Relaxed structures: W(110) on N-ended TaN(10−12) (tungsten carbide structure)

The metal film is strained to fit the substrate, and the learned potential PET-MAD placed it. DFT then relaxed the substrate's upper half and the film's two nearest planes, with the rest of the film rigid.

The substrate's slab alone (35 N and 35 Ta atoms), relaxed in r2SCAN+rVV10:
70
Lattice="2.5851 7.8549 0 -9.1585 5.2366 0 0 0 27.5273" pbc="T T F"
Ta -1.208 2.67 5.5
Ta -9.052 5.289 5.5
Ta -2.522 5.289 5.5
Ta -3.837 7.907 5.5
Ta -5.152 10.525 5.5
N -7.089 4.637 6.297
N -0.56 4.637 6.297
N -8.403 7.255 6.297
N -1.874 7.255 6.297
N -3.189 9.873 6.297
Ta -3.806 3.007 6.587
Ta -5.12 5.625 6.587
Ta 1.409 5.625 6.587
Ta -6.435 8.243 6.587
Ta 0.094 8.243 6.587
N -1.846 2.351 7.479
N -3.16 4.969 7.479
N -4.475 7.588 7.479
N 2.054 7.588 7.479
N -5.79 10.206 7.479
Ta 0.098 3.328 7.897
Ta -7.745 5.946 7.897
Ta -1.216 5.946 7.897
Ta -2.531 8.565 7.897
Ta -3.846 11.183 7.897
N -4.482 2.667 8.696
N -5.796 5.286 8.696
N 0.733 5.286 8.696
N -7.111 7.904 8.696
N -0.582 7.904 8.696
Ta -1.226 1.024 9.161
Ta -2.541 3.642 9.161
Ta -3.855 6.26 9.161
Ta -5.17 8.879 9.161
Ta -6.485 11.497 9.161
N -0.6 2.977 10.014
N -8.444 5.595 10.014
N -1.915 5.595 10.014
N -3.23 8.213 10.014
N -4.545 10.831 10.014
Ta -5.186 3.953 10.377
Ta -6.5 6.571 10.377
Ta 0.029 6.571 10.377
Ta -7.815 9.19 10.377
Ta -1.286 9.19 10.377
N -3.246 3.288 11.142
N -4.561 5.906 11.142
N -5.875 8.524 11.142
N 0.654 8.524 11.142
N -7.19 11.143 11.142
Ta 0.067 1.673 11.766
Ta -1.248 4.292 11.766
Ta -2.562 6.91 11.766
Ta -3.877 9.528 11.766
Ta -5.192 12.147 11.766
N -5.853 3.618 12.373
N 0.676 3.618 12.373
N -7.168 6.236 12.373
N -0.639 6.236 12.373
N -1.953 8.854 12.373
Ta -2.671 1.938 12.884
Ta -3.985 4.557 12.884
Ta -5.3 7.175 12.884
Ta 1.229 7.175 12.884
Ta -6.615 9.793 12.884
N -1.145 1.065 13.646
N -2.459 3.683 13.646
N -3.774 6.302 13.646
N -5.089 8.92 13.646
N -6.404 11.538 13.646

The strained film alone (48 W atoms), relaxed in r2SCAN+rVV10:
48
Lattice="2.5851 7.8549 0 -9.1585 5.2366 0 0 0 27.5273" pbc="T T F"
W -3.473 2.482 15.701
W -0.752 2.482 15.701
W -8.052 5.1 15.701
W -5.331 5.1 15.701
W -2.611 5.1 15.701
W 0.11 5.1 15.701
W -7.19 7.718 15.701
W -4.47 7.718 15.701
W -1.749 7.718 15.701
W 0.971 7.718 15.701
W -6.328 10.337 15.701
W -3.608 10.337 15.701
W 0.173 1.18 17.856
W -4.406 3.798 17.856
W -1.686 3.798 17.856
W 1.035 3.798 17.856
W -6.265 6.416 17.856
W -3.544 6.416 17.856
W -0.824 6.416 17.856
W 1.897 6.416 17.856
W -5.403 9.035 17.856
W -2.683 9.035 17.856
W 0.038 9.035 17.856
W -4.541 11.653 17.856
W -3.477 2.489 20.086
W -0.757 2.489 20.086
W -8.056 5.107 20.086
W -5.336 5.107 20.086
W -2.615 5.107 20.086
W 0.105 5.107 20.086
W -7.195 7.725 20.086
W -4.474 7.725 20.086
W -1.754 7.725 20.086
W 0.967 7.725 20.086
W -6.333 10.344 20.086
W -3.612 10.344 20.086
W 0.173 1.179 22.322
W -4.406 3.798 22.322
W -1.686 3.798 22.322
W 1.035 3.798 22.322
W -6.265 6.416 22.322
W -3.545 6.416 22.322
W -0.824 6.416 22.322
W 1.896 6.416 22.322
W -5.404 9.034 22.322
W -2.683 9.034 22.322
W 0.037 9.034 22.322
W -4.542 11.653 22.322
